Relaxed structures from a DFT study of a free-standing 0.48 nm diameter [100] nanowire of Co (Fm-3m); 6 atoms per repeat

They can include metastable forms, forms that only their symmetry keeps from distorting, and reference structures, such as a clean host or a free molecule. Many lattices were held, and may come from another functional.

A wire (6 Co atoms, net moment 11.3 μB), relaxed in PBEsol:
6
Lattice="3.4623 0 0 0 14.9 0 0 -7.45 12.9038" pbc="T F F"
Co 1.731 4.421 4.751
Co 0 5.425 5.755
Co 0 3.167 5.894
Co 1.731 4.283 7.01
Co 1.731 2.025 7.149
Co 0 3.029 8.153
